Relaxed structures from a DFT study of interstitial O in a stack of monoclinic HfO2(010) between W(110) electrodes

They can include metastable forms and reference structures, such as a clean host or a free molecule. Learned potentials proposed many of the starting structures, and made any amorphous part.

A periodic cell (Hf56O113W75), relaxed in r2SCAN:
244
Lattice="10.59 0 0 -1.6816 10.0883 0 0.0803 -0.7164 30.0287" pbc="T T T"
W 0.762 6.148 0.029
W 6.129 7.541 0.007
W 5.539 2.234 0.068
W 3.199 4.222 0.148
W 8.517 5.503 0.137
W 3.319 6.846 0.083
W 4.097 0.44 2.133
W 6.841 1.127 2.124
W 9.534 1.803 2.129
W 1.627 2.456 2.142
W -0.315 9.836 2.095
W 4.364 3.146 2.205
W 7.09 3.833 2.221
W 9.815 4.472 2.206
W 7.345 6.515 2.212
W -0.534 7.169 2.212
W 2.17 7.855 2.211
W 4.886 8.541 2.166
W 7.607 9.194 2.16
W 1.907 5.148 2.251
W 4.66 5.84 2.264
W 2.725 1.337 4.242
W 8.067 0.128 4.388
W 0.148 0.79 4.406
W 5.703 2.141 4.372
W 8.341 2.826 4.415
W 6.125 7.547 4.425
W 8.831 8.193 4.423
W 0.919 8.853 4.417
W 3.671 9.546 4.396
W 0.441 3.478 4.455
W 3.127 4.169 4.497
W 5.887 4.868 4.456
W 8.586 5.514 4.457
W 0.696 6.177 4.477
W 3.4 6.858 4.455
O 3.961 2.342 5.366
W 6.849 1.158 6.637
W 9.561 1.807 6.642
W 4.928 8.586 6.627
W 4.099 0.514 6.665
W 7.124 3.862 6.688
W -0.753 4.541 6.706
W 1.897 5.176 6.732
W 4.653 5.916 6.683
W 7.388 6.534 6.698
W -0.535 7.193 6.713
W 2.181 7.911 6.673
W 7.591 9.209 6.654
W -0.277 9.895 6.673
W 1.578 2.531 6.854
W 4.459 3.338 6.972
W 8.36 2.885 8.727
W 3.343 6.958 8.739
W 3.658 9.602 8.777
W 8.053 0.185 8.919
W 0.039 0.747 8.871
W 2.958 1.531 8.949
W 6.097 7.544 8.873
W 0.851 8.96 8.885
W 5.67 2.145 8.955
W 3.196 4.308 8.953
W 5.98 4.922 8.971
W 0.635 6.26 8.998
W 8.818 8.207 8.968
W 0.485 3.493 9.129
W 8.581 5.507 9.069
O 2.286 3.068 10.358
O 2.616 0.161 10.632
O 0.062 1.875 10.57
O 4.548 4.797 10.592
O 3.605 9.571 10.813
O 7.948 0.082 10.885
O 5.552 7.547 10.871
O 5.91 2.399 11.045
Hf 7.305 8.526 11.447
Hf 7.835 3.471 11.536
Hf 3.972 2.946 11.619
Hf 1.967 8.672 11.558
Hf 0.164 5.742 11.938
Hf 1 0.76 11.957
Hf 6.358 0.572 12.119
Hf 5.465 5.931 12.055
O 1.852 6.866 12.509
O 2.662 1.793 12.7
O 7.185 6.88 12.697
O 7.937 1.863 12.751
O 9.243 4.427 12.78
O 8.522 9.521 12.888
O 6.629 4.422 13.027
O 4.017 4.43 13.062
O 1.253 4.517 13.128
O 0.579 9.384 13.09
O 3.186 9.497 13.2
O 5.16 1.938 13.312
O -0.773 6.88 13.332
O 5.86 9.413 13.276
O 0.086 1.818 13.455
O 4.447 6.901 13.466
Hf 8.961 0.742 14.143
Hf 2.723 5.791 14.077
Hf 8.123 5.775 14.083
Hf 3.588 0.734 14.2
Hf -0.74 8.553 14.541
Hf 0.117 3.519 14.552
Hf 5.362 3.571 14.624
Hf 4.523 8.576 14.66
O 8.958 2.485 15.226
O 2.753 7.511 15.239
O 8.121 7.511 15.198
O 3.67 2.48 15.294
O 2.333 -0.138 15.62
O 10.31 -0.138 15.635
O 1.536 4.914 15.624
O 6.817 4.913 15.563
O 9.476 4.928 15.604
O 4.986 -0.115 15.746
O 7.668 -0.107 15.684
O 4.162 4.937 15.691
O 6.308 2.449 16.011
O 1.008 2.479 16.041
O 0.149 7.508 16.03
O 5.46 7.51 16.083
Hf 2.73 3.542 16.749
Hf 8.028 3.52 16.699
Hf 7.206 8.563 16.714
Hf 1.881 8.564 16.753
Hf 0.15 5.774 17.142
Hf 0.98 0.745 17.16
Hf 6.296 0.738 17.189
Hf 5.439 5.79 17.183
O 2.708 1.786 17.825
O 8.018 1.806 17.821
O 1.874 6.834 17.836
O 7.194 6.822 17.807
O 4.005 4.408 18.215
O 6.653 4.383 18.24
O 9.309 4.399 18.151
O 3.174 9.431 18.228
O 8.473 9.441 18.171
O 1.359 4.396 18.277
O 0.518 9.435 18.261
O 5.829 9.43 18.279
O 0.072 1.794 18.637
O 5.365 1.805 18.642
O -0.749 6.822 18.634
O 4.53 6.837 18.657
Hf 8.924 0.739 19.312
Hf 3.635 0.755 19.319
Hf 2.787 5.796 19.337
Hf 8.092 5.765 19.299
Hf -0.745 8.547 19.741
Hf 0.075 3.524 19.753
Hf 5.363 3.539 19.752
Hf 4.546 8.579 19.769
O 3.624 2.496 20.395
O 8.917 2.485 20.383
O 2.816 7.516 20.449
O 8.114 7.495 20.389
O 6.793 4.916 20.745
O 2.361 -0.141 20.766
O 7.643 -0.131 20.766
O 10.293 -0.142 20.84
O 1.502 4.933 20.788
O 4.996 -0.118 20.879
O 4.147 4.912 20.904
O 9.443 4.912 20.87
O 0.992 2.474 21.209
O 6.265 2.465 21.216
O 0.173 7.516 21.233
O 5.48 7.484 21.205
Hf 2.704 3.541 21.917
Hf 7.981 3.529 21.884
Hf 7.191 8.544 21.872
Hf 1.894 8.593 21.922
Hf 1.004 0.716 22.304
Hf 6.244 0.774 22.366
Hf 0.142 5.789 22.357
Hf 5.413 5.798 22.378
O 2.729 1.796 22.945
O 8.007 1.772 22.954
O 7.168 6.847 23.056
O 1.86 6.887 23.085
O 5.811 9.359 23.309
O 1.331 4.387 23.437
O 6.6 4.359 23.352
O 9.268 4.365 23.39
O 8.509 9.345 23.369
O 0.534 9.452 23.432
O 3.174 9.463 23.396
O 3.94 4.447 23.452
O 0.092 1.743 23.757
O -0.725 6.829 23.841
O 4.479 6.86 23.841
O 5.344 1.871 23.866
Hf 8.904 0.625 24.356
Hf 3.582 0.814 24.524
Hf 8.097 5.736 24.461
Hf 2.743 5.807 24.535
Hf -0.009 3.428 24.924
Hf 4.558 8.658 24.901
Hf 5.275 3.596 24.993
Hf -0.647 8.6 25.006
O 7.372 0.139 25.608
O 9.077 2.169 25.614
O 3.47 2.553 25.641
O 6.679 5.002 25.729
O 2.377 -0.107 25.919
O 4.946 -0.03 25.928
O 1.31 4.958 25.911
O 8.612 7.169 25.916
O 3.091 7.411 25.941
O 10.13 -0.397 26.082
O 9.257 4.625 26.108
O 3.954 4.947 26.219
O 5.841 7.6 26.279
O 0.544 7.581 26.393
O 0.85 2.411 26.491
O 6.127 2.671 26.589
Hf 2.439 3.611 27.083
Hf 1.978 8.902 27.151
Hf -0.213 5.958 27.294
Hf 7.495 8.099 27.348
Hf 6.412 0.756 27.365
Hf 9.93 1.259 27.366
Hf 7.499 4.088 27.36
Hf 4.516 6.583 27.479
O 8.235 -0.27 27.891
O 8.2 2.179 27.901
O 4.008 8.728 27.87
O 8.53 5.923 28.235
O 0.604 4.333 28.316
O 6 5.286 28.256
O 4.497 0.841 28.404
O 2.326 2.395 28.745
W 2.983 0.684 29.837
W 8.156 -0.612 29.917
W 0.307 -0.04 29.941
W 8.37 2.184 29.929
W 0.509 2.698 29.926
W 8.934 7.412 29.931
W 1.01 8.123 29.941
W 3.719 8.687 29.872
W 5.826 4.151 30.021
